Relaxed structures from a DFT study of Al on Si's site at the C core of the basal 30° Shockley partial in SiC (P63mc)

They can include metastable forms and reference structures, such as a clean host or a free molecule. Learned potentials proposed many of the starting structures, and made any amorphous part.

The defect in the dipole's cell (AlC448Si447, charge -1), relaxed in r2SCAN:
896
Lattice="19.1785 -20.1684 -0.681 18.2296 20.1684 0.7312 0 0 12.3107" pbc="T T T"
Si 11.886 0.273 0.048
Si 20.818 -2.199 0.133
C 15.398 -0.331 0.088
C 17.268 -17.957 0.191
Si 20.835 -17.333 0.194
C 20.885 -15.442 0.249
C 20.898 -5.353 0.243
Si 19.106 -4.728 0.229
C 19.054 -2.834 0.159
C 24.433 -2.799 0.185
Si 15.491 -2.218 0.193
Si 26.209 -2.136 0.197
C 15.552 -15.434 0.285
Si 19.114 -14.809 0.26
C 19.14 -12.913 0.291
C 24.5 -12.926 0.315
Si 15.585 -12.288 0.325
Si 20.927 -12.291 0.292
C 15.593 -10.404 0.325
C 20.932 -10.398 0.303
Si 17.37 -9.772 0.302
Si 22.716 -9.763 0.324
C 17.363 -7.88 0.285
C 22.707 -7.86 0.318
Si 15.583 -7.26 0.299
Si 20.92 -7.244 0.284
C 15.564 -5.377 0.272
Si 13.782 -4.755 0.311
Si 24.474 -4.696 0.279
C 13.744 -2.865 0.275
Si 10.25 -2.308 0.337
C 13.806 -12.903 0.364
C 10.257 -10.391 0.427
C 26.287 -10.398 0.386
Si 12.037 -9.774 0.376
C 12.033 -7.893 0.357
Si 10.253 -7.284 0.417
Si 26.285 -7.211 0.392
C 10.25 -5.415 0.421
C 26.281 -5.298 0.359
Si 28.071 -9.768 0.451
C 28.067 -7.853 0.477
Si 8.479 -4.782 0.495
Si 29.895 -4.698 0.543
C 8.487 -2.908 0.536
C 31.673 -5.349 0.596
C 29.939 -2.8 0.603
Si 4.998 -2.22 0.65
Si 8.665 0.269 0.601
C 3.217 -2.846 0.665
Si 31.753 -2.191 0.689
C 5.07 -0.329 0.748
C 31.879 -0.296 0.836
Si 3.325 0.313 0.776
Si 35.42 0.321 0.837
Si 30.142 0.345 0.91
C 3.421 2.202 0.872
Si 7.068 2.778 0.945
C 8.813 2.092 1.046
C 30.202 2.243 1.025
Si 33.739 2.846 0.961
C 7.089 4.686 0.996
Si 5.309 5.334 0.964
Si 7.112 7.863 1.039
Si 28.48 2.972 1.142
Si 10.69 5.303 1.111
Si 32.018 5.375 1.07
C 10.695 7.227 1.132
C 28.491 4.828 1.163
Si 26.71 5.421 1.241
C 26.709 7.298 1.232
Si 12.471 7.855 1.208
Si 28.488 7.905 1.173
C 12.467 9.759 1.217
Si 24.926 10.399 1.228
C 24.928 12.279 1.223
Si 12.472 12.923 1.248
C 24.999 2.253 1.316
C 12.499 4.686 1.263
C 23.183 4.753 1.323
Si 16.076 5.347 1.33
Si 21.404 5.372 1.343
C 16.053 7.246 1.285
C 21.384 7.264 1.31
Si 17.826 7.875 1.305
Si 23.153 7.897 1.285
C 17.818 9.765 1.293
C 23.149 9.776 1.266
Si 14.248 10.39 1.262
Si 19.595 10.398 1.292
C 14.253 12.293 1.282
C 19.603 12.292 1.299
Si 17.827 12.915 1.308
Si 23.158 12.908 1.269
C 17.851 14.804 1.339
C 23.172 14.789 1.3
Si 16.08 15.438 1.338
Si 21.409 15.431 1.336
Si 25.074 0.353 1.438
C 14.366 2.191 1.439
C 19.711 2.215 1.429
Si 12.542 2.777 1.354
Si 17.92 2.836 1.429
Si 23.224 2.865 1.372
C 17.868 4.726 1.36
C 16.13 17.334 1.4
Si 17.921 17.964 1.416
C 23.344 -0.297 1.527
Si 19.808 0.321 1.536
C 18 19.859 1.495
C 18.062 -0.322 1.576
Si 14.456 0.301 1.604
C 19.927 -17.959 1.719
Si 18.166 -17.329 1.738
C 16.396 -2.847 1.732
C 21.731 -2.822 1.695
Si 18.151 -2.209 1.686
Si 23.502 -2.181 1.689
C 12.672 -0.359 1.698
C 18.214 -15.439 1.793
Si 16.447 -14.805 1.824
Si 21.794 -14.816 1.797
C 21.818 -12.916 1.829
Si 18.253 -12.29 1.835
C 18.26 -10.402 1.84
Si 20.04 -9.768 1.839
C 14.695 -7.881 1.847
C 20.032 -7.872 1.825
Si 18.249 -7.253 1.817
C 18.227 -5.365 1.781
C 23.582 -5.333 1.82
Si 16.442 -4.739 1.793
Si 21.783 -4.718 1.776
C 27.207 -2.719 1.816
Si 12.83 -2.233 1.809
C 16.471 -12.913 1.855
Si 12.924 -12.274 1.914
Si 23.608 -12.295 1.85
C 12.928 -10.398 1.907
C 23.61 -10.395 1.869
Si 14.703 -9.771 1.867
Si 25.395 -9.759 1.914
C 25.388 -7.845 1.921
Si 12.914 -7.265 1.883
Si 23.599 -7.23 1.861
C 12.895 -5.38 1.867
Si 11.113 -4.755 1.943
Si 27.191 -4.654 1.904
Si 9.364 -9.774 1.975
C 9.362 -7.9 1.962
Si 7.589 -7.276 2.022
Si 28.965 -7.224 2.034
C 7.597 -5.403 2.045
C 11.068 -2.833 1.95
C 28.976 -5.316 2.051
Si 5.837 -4.751 2.105
Si 7.662 -2.26 2.118
Si 29.051 -2.159 2.144
Si 32.581 -4.722 2.16
C 5.872 -2.862 2.163
C 32.631 -2.824 2.227
Si 2.347 -2.209 2.215
C 7.816 -0.382 2.199
Si 34.431 -2.201 2.266
C 2.416 -0.315 2.292
Si 0.666 0.319 2.315
Si 6.025 0.288 2.277
Si 27.636 0.551 2.347
C 34.519 -0.305 2.365
Si 32.762 0.33 2.402
C 6.111 2.175 2.446
Si 4.342 2.818 2.43
C 29.274 -0.292 2.455
C 32.844 2.22 2.495
C 4.391 4.713 2.487
Si 9.764 2.715 2.599
Si 31.092 2.862 2.566
C 9.791 4.646 2.624
C 31.125 4.751 2.615
Si 8.004 5.306 2.555
C 8.008 7.225 2.584
C 27.621 2.37 2.705
Si 29.37 5.419 2.694
C 29.377 7.296 2.704
Si 9.795 7.851 2.653
C 9.786 9.761 2.681
Si 11.569 10.393 2.746
Si 25.852 2.918 2.825
C 25.828 4.792 2.798
Si 13.392 5.327 2.798
Si 24.054 5.397 2.845
C 13.377 7.233 2.763
C 24.043 7.282 2.821
Si 15.153 7.864 2.812
Si 20.493 7.884 2.847
Si 25.817 7.904 2.777
C 15.144 9.76 2.807
C 20.486 9.77 2.83
C 25.815 9.777 2.759
Si 16.924 10.393 2.829
Si 22.261 10.402 2.81
C 11.569 12.303 2.772
C 16.931 12.291 2.842
C 22.267 12.289 2.811
Si 15.152 12.915 2.831
Si 20.494 12.914 2.839
C 11.611 2.134 2.898
C 22.359 2.23 2.931
C 15.194 4.715 2.872
C 20.529 4.736 2.895
Si 18.745 5.36 2.891
C 18.722 7.255 2.851
C 15.177 14.808 2.862
C 20.515 14.8 2.87
Si 18.748 15.435 2.887
C 18.793 17.329 2.945
C 26.056 -0.246 2.991
Si 22.447 0.335 3.047
C 17.049 2.206 2.981
Si 15.249 2.824 2.957
Si 20.578 2.847 2.954
C 15.409 -0.336 3.135
C 20.702 -0.311 3.094
Si 17.152 0.311 3.091
C 19.052 -2.834 3.24
Si 20.815 -2.199 3.214
C 17.267 -17.956 3.268
Si 20.833 -17.334 3.271
C 20.886 -15.442 3.326
Si 19.114 -14.809 3.337
C 15.565 -5.377 3.346
C 20.897 -5.353 3.322
Si 19.105 -4.729 3.308
C 13.746 -2.87 3.334
C 24.449 -2.786 3.262
Si 15.493 -2.222 3.259
Si 26.237 -2.117 3.281
Si 11.793 0.258 3.292
C 15.552 -15.434 3.362
C 13.806 -12.903 3.442
C 19.14 -12.913 3.369
C 24.499 -12.923 3.392
Si 15.586 -12.288 3.401
Si 20.927 -12.291 3.369
C 15.593 -10.404 3.4
C 20.932 -10.398 3.38
Si 17.37 -9.772 3.379
Si 22.715 -9.764 3.402
C 12.034 -7.893 3.434
C 17.363 -7.88 3.361
C 22.706 -7.862 3.396
Si 15.584 -7.261 3.376
Si 20.919 -7.245 3.362
C 26.283 -5.297 3.435
Si 13.784 -4.757 3.384
Si 24.48 -4.689 3.356
C 10.257 -10.39 3.505
C 26.288 -10.402 3.463
Si 12.037 -9.774 3.452
Si 28.071 -9.767 3.529
Si 10.253 -7.286 3.485
Si 26.286 -7.211 3.469
C 10.248 -5.418 3.491
C 28.067 -7.853 3.555
Si 8.476 -4.791 3.584
Si 29.893 -4.699 3.626
C 8.474 -2.922 3.646
Si 10.228 -2.315 3.597
C 31.672 -5.349 3.675
C 3.217 -2.846 3.737
C 29.935 -2.802 3.693
Si 4.998 -2.222 3.718
Si 31.748 -2.187 3.774
C 5.076 -0.33 3.791
Si 3.327 0.312 3.834
Si 8.591 0.265 3.836
C 31.859 -0.292 3.933
Si 35.422 0.321 3.915
C 3.42 2.201 3.948
Si 30.102 0.353 4.005
Si 7.036 2.799 4.019
Si 33.739 2.846 4.038
Si 5.301 5.34 4.042
C 8.814 2.139 4.089
C 30.205 2.241 4.109
C 7.081 4.695 4.074
Si 32.019 5.375 4.147
Si 7.113 7.858 4.117
C 10.217 -0.508 4.157
Si 28.475 2.929 4.229
C 28.486 4.804 4.245
Si 10.696 5.292 4.191
C 10.691 7.212 4.201
C 12.503 4.688 4.332
Si 26.712 5.416 4.319
C 26.71 7.295 4.31
Si 12.472 7.849 4.284
Si 28.487 7.907 4.251
C 12.465 9.754 4.294
C 23.149 9.776 4.343
Si 14.247 10.389 4.34
Si 24.926 10.4 4.305
C 24.928 12.28 4.299
Si 12.471 12.923 4.326
Si 23.158 12.909 4.345
C 25 2.262 4.39
Si 12.534 2.794 4.424
Si 23.225 2.866 4.447
C 17.866 4.725 4.439
C 23.183 4.754 4.4
Si 16.075 5.348 4.408
Si 21.404 5.373 4.42
C 16.053 7.246 4.363
C 21.384 7.265 4.387
Si 17.827 7.875 4.383
Si 23.153 7.897 4.362
C 17.818 9.765 4.37
Si 19.596 10.398 4.37
C 14.253 12.291 4.36
C 19.603 12.291 4.377
Si 17.827 12.914 4.386
C 17.851 14.804 4.417
C 23.172 14.79 4.373
Si 16.08 15.438 4.416
Si 21.409 15.431 4.412
Si 25.114 0.37 4.498
C 14.361 2.191 4.498
C 19.709 2.215 4.509
Si 17.919 2.835 4.509
C 16.131 17.333 4.477
Si 17.921 17.963 4.494
C 23.365 -0.288 4.587
Si 19.799 0.32 4.616
C 18 19.858 4.573
C 18.045 -0.321 4.657
Si 14.537 0.298 4.663
C 19.927 -17.96 4.796
Si 18.165 -17.33 4.816
C 16.386 -2.844 4.812
C 21.736 -2.82 4.77
Si 18.144 -2.209 4.765
Si 23.507 -2.173 4.762
C 12.848 -0.368 4.751
C 18.214 -15.44 4.871
Si 16.446 -14.805 4.902
Si 21.79 -14.812 4.876
C 16.47 -12.912 4.933
C 21.817 -12.914 4.907
Si 18.252 -12.29 4.912
Si 23.608 -12.295 4.929
C 18.259 -10.402 4.918
C 23.61 -10.396 4.947
Si 14.708 -9.777 4.945
Si 20.039 -9.768 4.916
C 14.706 -7.894 4.925
C 20.03 -7.872 4.903
Si 18.247 -7.253 4.895
Si 23.599 -7.23 4.937
C 12.928 -5.42 4.944
C 18.224 -5.364 4.859
C 23.584 -5.334 4.894
Si 16.437 -4.737 4.871
Si 21.785 -4.716 4.852
C 27.198 -2.73 4.897
Si 12.874 -2.259 4.881
Si 12.924 -12.274 4.991
C 12.929 -10.397 4.984
Si 25.395 -9.76 4.992
C 9.365 -7.892 5.04
C 25.389 -7.846 4.998
Si 12.93 -7.286 4.961
Si 11.154 -4.837 5.017
Si 27.189 -4.657 4.982
C 11.168 -3.009 5.019
Si 9.366 -9.77 5.053
Si 7.587 -7.278 5.101
Si 28.965 -7.225 5.112
C 7.589 -5.409 5.125
C 28.973 -5.32 5.13
Si 5.828 -4.756 5.183
Si 32.582 -4.723 5.236
C 5.842 -2.873 5.242
Si 7.602 -2.251 5.197
Si 29.022 -2.147 5.223
C 32.636 -2.827 5.303
Si 2.353 -2.209 5.293
Si 34.433 -2.201 5.342
C 7.612 -0.361 5.292
C 2.433 -0.315 5.369
C 34.526 -0.306 5.44
Si 0.673 0.317 5.392
Si 5.927 0.302 5.366
C 29.162 -0.261 5.515
Si 32.774 0.331 5.471
C 6.095 2.187 5.521
Si 4.331 2.83 5.507
C 32.848 2.221 5.573
Si 31.096 2.864 5.64
C 4.386 4.72 5.565
Si 8.003 5.306 5.636
Si 9.794 2.737 5.679
C 9.797 4.653 5.702
C 31.127 4.752 5.691
C 8.008 7.222 5.663
Si 9.794 7.846 5.73
C 27.592 2.374 5.779
Si 29.372 5.422 5.764
C 13.375 7.228 5.84
C 29.378 7.297 5.778
C 9.787 9.756 5.757
C 25.816 9.779 5.836
Si 11.569 10.391 5.824
C 10.242 -0.517 5.897
Si 25.838 2.929 5.9
C 25.822 4.798 5.878
Si 13.39 5.322 5.883
Si 24.051 5.401 5.923
C 18.723 7.255 5.928
C 24.042 7.284 5.899
Si 15.152 7.863 5.89
Si 20.493 7.884 5.924
Si 25.818 7.905 5.854
C 15.143 9.758 5.885
C 20.486 9.77 5.908
Si 16.924 10.393 5.907
Si 22.262 10.402 5.887
C 11.569 12.301 5.85
C 16.931 12.29 5.92
C 22.268 12.29 5.889
Si 15.152 12.914 5.908
Si 20.495 12.915 5.917
C 15.178 14.807 5.939
C 20.517 14.801 5.947
C 25.949 -0.284 6.047
C 11.638 2.154 5.959
C 22.364 2.23 6.008
Si 15.234 2.822 6.034
Si 20.582 2.847 6.031
C 15.19 4.713 5.95
C 20.53 4.736 5.971
Si 18.746 5.36 5.969
Si 18.749 15.436 5.965
C 18.796 17.33 6.023
Si 22.459 0.336 6.114
Si 27.59 0.555 6.141
C 17.038 2.206 6.059
C 15.398 -0.331 6.244
C 20.711 -0.312 6.167
Si 11.867 0.266 6.202
Si 17.146 0.311 6.188
C 17.267 -17.957 6.347
Si 20.831 -17.333 6.348
C 19.055 -2.834 6.314
C 24.433 -2.799 6.341
Si 15.492 -2.218 6.349
Si 20.819 -2.199 6.289
C 15.551 -15.434 6.441
C 20.885 -15.442 6.404
Si 19.113 -14.809 6.415
C 19.14 -12.913 6.446
Si 20.926 -12.29 6.447
C 17.363 -7.88 6.44
Si 20.92 -7.244 6.439
C 15.563 -5.377 6.427
C 20.898 -5.353 6.398
Si 19.106 -4.729 6.385
Si 24.474 -4.695 6.434
C 13.743 -2.864 6.431
Si 26.209 -2.136 6.352
C 13.805 -12.903 6.52
C 24.501 -12.926 6.47
Si 15.585 -12.288 6.48
C 15.593 -10.404 6.481
C 20.932 -10.398 6.458
C 26.288 -10.402 6.539
Si 12.037 -9.774 6.531
Si 17.37 -9.772 6.458
Si 22.715 -9.763 6.479
C 12.033 -7.894 6.512
C 22.707 -7.86 6.473
Si 15.583 -7.26 6.454
Si 26.285 -7.211 6.547
C 26.281 -5.297 6.514
Si 13.782 -4.755 6.467
Si 10.248 -2.317 6.491
C 10.257 -10.391 6.583
Si 28.071 -9.767 6.606
C 28.066 -7.853 6.632
Si 10.253 -7.285 6.573
C 10.25 -5.415 6.577
Si 8.479 -4.785 6.65
Si 29.895 -4.698 6.699
C 8.486 -2.911 6.688
Si 8.662 0.249 6.744
C 31.673 -5.349 6.752
C 3.217 -2.847 6.82
C 29.939 -2.8 6.759
Si 4.997 -2.222 6.804
Si 31.753 -2.191 6.845
C 5.067 -0.33 6.9
Si 3.322 0.312 6.93
C 31.879 -0.296 6.992
Si 35.42 0.321 6.993
C 3.415 2.202 7.024
Si 30.142 0.345 7.065
C 8.843 2.113 7.128
Si 7.046 2.783 7.09
Si 33.739 2.846 7.117
Si 5.304 5.335 7.12
C 30.202 2.243 7.181
C 7.088 4.684 7.151
Si 32.017 5.375 7.225
Si 7.114 7.858 7.197
Si 28.48 2.972 7.298
C 28.491 4.828 7.319
Si 10.694 5.292 7.282
C 10.69 7.212 7.279
Si 28.488 7.905 7.328
C 12.497 4.683 7.417
Si 26.71 5.421 7.396
C 16.054 7.246 7.44
C 26.708 7.298 7.387
Si 12.471 7.849 7.363
Si 23.153 7.897 7.44
C 12.464 9.754 7.372
C 17.818 9.765 7.448
C 23.149 9.776 7.421
Si 14.247 10.388 7.418
Si 19.596 10.398 7.448
Si 24.926 10.399 7.383
C 14.253 12.291 7.437
C 24.928 12.279 7.379
Si 12.472 12.923 7.404
Si 23.158 12.908 7.425
C 25 2.253 7.471
Si 12.518 2.784 7.519
Si 23.225 2.865 7.528
C 17.868 4.726 7.515
C 23.183 4.753 7.478
Si 16.076 5.348 7.485
Si 21.404 5.372 7.499
C 21.384 7.264 7.465
Si 17.827 7.875 7.46
C 19.603 12.292 7.455
Si 17.826 12.914 7.464
C 17.851 14.804 7.494
C 23.172 14.789 7.455
Si 16.08 15.438 7.494
Si 21.409 15.431 7.492
Si 25.074 0.353 7.593
C 14.342 2.189 7.58
C 19.711 2.215 7.583
Si 17.921 2.836 7.583
C 16.13 17.334 7.555
Si 17.921 17.964 7.572
C 18.063 -0.323 7.73
C 23.344 -0.297 7.682
Si 19.808 0.32 7.69
C 18 19.859 7.65
Si 18.151 -2.21 7.841
Si 23.502 -2.181 7.845
C 12.663 -0.352 7.849
Si 14.451 0.298 7.757
C 19.928 -17.959 7.875
Si 18.166 -17.329 7.894
C 18.214 -15.439 7.949
C 18.227 -5.365 7.936
Si 16.442 -4.739 7.948
Si 21.783 -4.718 7.931
C 16.396 -2.848 7.887
C 21.732 -2.822 7.851
Si 16.447 -14.805 7.979
Si 21.794 -14.816 7.953
C 16.471 -12.913 8.01
C 21.817 -12.915 7.984
Si 18.252 -12.29 7.99
Si 23.608 -12.295 8.007
C 18.26 -10.402 7.995
C 23.61 -10.395 8.024
Si 14.703 -9.771 8.022
Si 20.04 -9.768 7.994
C 14.695 -7.881 8.002
C 20.032 -7.872 7.98
Si 12.913 -7.265 8.038
Si 18.249 -7.253 7.972
Si 23.599 -7.23 8.016
C 12.894 -5.381 8.022
C 23.583 -5.333 7.975
C 27.207 -2.719 7.972
Si 12.827 -2.232 7.963
Si 12.924 -12.274 8.069
C 12.928 -10.398 8.062
Si 9.364 -9.774 8.13
Si 25.395 -9.759 8.069
C 9.362 -7.9 8.117
C 25.388 -7.845 8.075
Si 11.113 -4.756 8.099
Si 27.191 -4.654 8.059
C 11.067 -2.833 8.106
Si 7.589 -7.276 8.177
Si 28.965 -7.224 8.189
C 7.597 -5.402 8.2
C 28.975 -5.316 8.206
Si 5.837 -4.751 8.26
Si 32.581 -4.722 8.315
C 5.872 -2.861 8.317
Si 7.662 -2.261 8.268
Si 29.051 -2.159 8.299
C 7.817 -0.38 8.341
C 32.631 -2.824 8.383
Si 2.347 -2.209 8.371
Si 34.431 -2.201 8.421
C 2.416 -0.315 8.448
Si 6.022 0.287 8.428
C 34.519 -0.305 8.52
Si 0.666 0.319 8.471
Si 27.636 0.551 8.504
C 29.274 -0.292 8.61
Si 32.762 0.33 8.557
C 6.102 2.174 8.586
Si 4.337 2.818 8.578
C 4.391 4.713 8.642
C 32.844 2.22 8.651
Si 31.092 2.862 8.722
Si 8.002 5.305 8.719
C 8.008 7.224 8.741
Si 9.759 2.717 8.774
C 9.79 4.645 8.784
C 31.125 4.751 8.77
Si 29.37 5.419 8.85
Si 9.795 7.852 8.808
C 9.786 9.761 8.833
C 27.621 2.37 8.861
C 13.377 7.23 8.916
C 29.377 7.296 8.859
Si 25.817 7.904 8.933
C 25.815 9.777 8.914
Si 11.569 10.392 8.902
C 11.569 12.303 8.927
Si 25.852 2.918 8.981
C 15.193 4.713 9.024
C 20.529 4.736 9.049
C 25.828 4.792 8.954
Si 13.391 5.324 8.961
Si 18.745 5.36 9.047
Si 24.054 5.397 9.001
C 18.722 7.255 9.006
C 24.043 7.282 8.977
Si 15.153 7.863 8.967
Si 20.493 7.884 9.002
C 15.144 9.759 8.963
C 20.486 9.77 8.985
Si 16.924 10.393 8.984
Si 22.261 10.402 8.965
C 16.931 12.291 8.998
C 22.267 12.289 8.966
Si 15.152 12.915 8.986
Si 20.494 12.914 8.994
C 15.177 14.808 9.017
C 20.515 14.8 9.025
Si 18.748 15.435 9.043
C 26.056 -0.246 9.146
C 11.605 2.135 9.062
C 17.046 2.205 9.129
C 22.359 2.23 9.086
Si 15.245 2.822 9.106
Si 20.578 2.847 9.108
C 18.793 17.329 9.1
C 20.702 -0.311 9.249
Si 17.151 0.31 9.244
Si 22.447 0.335 9.202
C 15.408 -0.337 9.286
C 17.268 -17.956 9.424
Si 20.836 -17.334 9.426
C 19.052 -2.834 9.395
C 24.449 -2.786 9.417
Si 15.492 -2.223 9.413
Si 20.815 -2.199 9.369
Si 26.237 -2.117 9.436
C 15.552 -15.434 9.518
C 20.886 -15.442 9.482
Si 19.114 -14.81 9.492
C 19.14 -12.913 9.524
C 24.498 -12.923 9.547
Si 20.927 -12.291 9.524
C 20.932 -10.398 9.536
Si 17.37 -9.772 9.535
C 17.363 -7.88 9.516
Si 15.584 -7.261 9.532
Si 20.92 -7.245 9.518
C 15.565 -5.378 9.501
C 20.897 -5.354 9.477
Si 13.783 -4.758 9.538
Si 19.105 -4.729 9.464
Si 24.48 -4.689 9.511
C 13.745 -2.872 9.486
Si 11.788 0.257 9.455
C 13.806 -12.903 9.597
Si 15.586 -12.288 9.557
C 15.593 -10.404 9.555
C 26.287 -10.398 9.616
Si 12.037 -9.774 9.607
Si 22.716 -9.764 9.557
C 12.033 -7.893 9.589
C 22.706 -7.862 9.551
Si 10.253 -7.285 9.641
Si 26.286 -7.211 9.624
C 10.248 -5.417 9.647
C 26.283 -5.298 9.59
C 10.257 -10.39 9.661
Si 28.071 -9.768 9.684
C 28.067 -7.852 9.709
Si 8.476 -4.788 9.74
C 31.672 -5.349 9.83
Si 29.893 -4.699 9.781
C 8.472 -2.918 9.8
C 29.935 -2.802 9.849
Si 10.226 -2.31 9.755
C 3.218 -2.846 9.892
Si 5 -2.22 9.874
Si 31.748 -2.187 9.929
C 5.08 -0.329 9.946
Si 3.33 0.312 9.989
Si 8.582 0.267 9.983
C 31.859 -0.292 10.088
Si 35.422 0.321 10.07
C 3.424 2.202 10.102
Si 30.102 0.353 10.16
C 8.752 2.106 10.165
Si 7.032 2.792 10.162
Si 33.74 2.846 10.194
C 7.081 4.694 10.232
Si 5.305 5.34 10.199
C 10.212 -0.504 10.316
C 30.205 2.241 10.265
Si 32.019 5.375 10.302
C 10.697 7.229 10.347
Si 7.111 7.862 10.275
Si 28.475 2.929 10.384
C 28.486 4.804 10.4
Si 10.693 5.306 10.365
Si 12.473 7.855 10.438
Si 28.487 7.907 10.406
C 12.467 9.759 10.449
C 24.999 2.262 10.545
C 12.504 4.687 10.49
Si 26.712 5.416 10.474
C 16.052 7.245 10.518
C 21.384 7.265 10.543
C 26.71 7.295 10.465
Si 17.826 7.874 10.538
Si 23.153 7.897 10.517
C 17.818 9.765 10.526
C 23.149 9.776 10.499
Si 14.248 10.391 10.495
Si 19.595 10.398 10.526
Si 24.926 10.4 10.46
C 14.253 12.293 10.515
C 19.603 12.291 10.533
C 24.929 12.281 10.455
Si 12.472 12.923 10.481
Si 17.827 12.914 10.542
Si 23.158 12.909 10.501
C 23.173 14.79 10.529
C 14.377 2.19 10.644
Si 12.546 2.786 10.603
Si 23.225 2.866 10.603
C 17.866 4.724 10.593
C 23.183 4.754 10.555
Si 16.074 5.346 10.563
Si 21.404 5.373 10.576
C 17.852 14.804 10.572
Si 16.081 15.438 10.571
Si 21.41 15.431 10.567
C 16.131 17.334 10.632
Si 17.922 17.964 10.65
C 23.365 -0.288 10.743
Si 25.114 0.37 10.653
C 19.708 2.215 10.663
Si 17.917 2.834 10.662
C 18.001 19.859 10.729
C 18.044 -0.321 10.811
Si 14.537 0.297 10.816
Si 19.798 0.32 10.77
C 21.736 -2.82 10.926
Si 18.143 -2.209 10.92
Si 23.507 -2.173 10.917
C 12.852 -0.379 10.901
C 19.931 -17.96 10.952
Si 18.167 -17.33 10.972
C 18.215 -15.44 11.026
Si 21.792 -14.813 11.031
Si 18.247 -7.253 11.05
C 18.224 -5.364 11.014
C 23.584 -5.334 11.049
Si 16.437 -4.737 11.026
Si 21.785 -4.716 11.007
C 16.385 -2.844 10.966
Si 12.874 -2.261 11.034
Si 16.447 -14.805 11.057
C 16.47 -12.912 11.088
C 21.816 -12.914 11.062
Si 12.924 -12.273 11.146
Si 18.252 -12.29 11.068
Si 23.608 -12.296 11.085
C 12.929 -10.397 11.14
C 18.26 -10.402 11.073
C 23.61 -10.395 11.103
Si 14.708 -9.776 11.1
Si 20.04 -9.768 11.072
Si 25.395 -9.759 11.147
C 14.706 -7.894 11.08
C 20.03 -7.872 11.058
Si 12.93 -7.285 11.116
Si 23.599 -7.23 11.093
C 12.928 -5.42 11.099
Si 27.189 -4.657 11.137
C 27.198 -2.73 11.053
Si 9.366 -9.77 11.209
C 9.365 -7.892 11.196
C 25.389 -7.845 11.153
Si 11.153 -4.835 11.173
C 11.167 -3.009 11.175
Si 7.588 -7.277 11.256
Si 28.965 -7.225 11.267
C 7.589 -5.407 11.28
C 28.973 -5.319 11.285
Si 5.829 -4.755 11.339
Si 32.582 -4.723 11.392
C 5.842 -2.872 11.398
Si 2.354 -2.208 11.448
Si 7.603 -2.245 11.356
Si 29.022 -2.147 11.378
C 32.636 -2.827 11.458
Si 34.433 -2.201 11.498
C 7.615 -0.36 11.453
C 2.435 -0.314 11.524
Si 0.675 0.317 11.548
Si 5.933 0.306 11.524
C 34.526 -0.306 11.595
Si 32.774 0.331 11.626
C 29.161 -0.261 11.671
C 6.099 2.187 11.678
C 32.848 2.221 11.728
Si 4.338 2.829 11.665
C 4.387 4.721 11.721
Al 9.815 2.731 11.816
Si 31.097 2.864 11.796
C 31.127 4.752 11.847
Si 8.018 5.316 11.795
C 7.999 7.237 11.818
C 27.591 2.374 11.934
C 9.797 4.741 11.863
Si 29.372 5.422 11.919
C 29.378 7.297 11.933
Si 9.794 7.845 11.886
C 9.787 9.759 11.913
C 25.822 4.798 12.033
Si 13.389 5.323 12.04
C 13.374 7.232 11.996
Si 15.151 7.863 12.045
Si 25.818 7.905 12.009
C 15.144 9.759 12.04
C 25.816 9.779 11.991
Si 11.569 10.393 11.979
Si 22.262 10.402 12.043
C 11.569 12.303 12.005
C 22.268 12.29 12.044
C 10.25 -0.508 12.057
C 11.737 2.126 12.137
Si 25.838 2.929 12.055
C 15.192 4.712 12.106
C 20.53 4.735 12.127
Si 18.745 5.359 12.124
Si 24.051 5.401 12.078
C 18.722 7.254 12.084
C 24.042 7.284 12.054
Si 20.493 7.884 12.08
C 20.486 9.77 12.063
Si 16.924 10.393 12.062
C 16.931 12.291 12.075
Si 15.152 12.915 12.064
Si 20.495 12.915 12.072
C 15.178 14.808 12.095
C 20.517 14.801 12.102
Si 18.749 15.436 12.121
C 25.948 -0.284 12.202
C 17.043 2.205 12.214
C 22.362 2.23 12.163
Si 15.239 2.819 12.19
Si 20.58 2.847 12.186
C 18.796 17.331 12.178
C 20.71 -0.311 12.322
Si 17.146 0.311 12.342
Si 22.458 0.336 12.27
Si 27.59 0.555 12.297
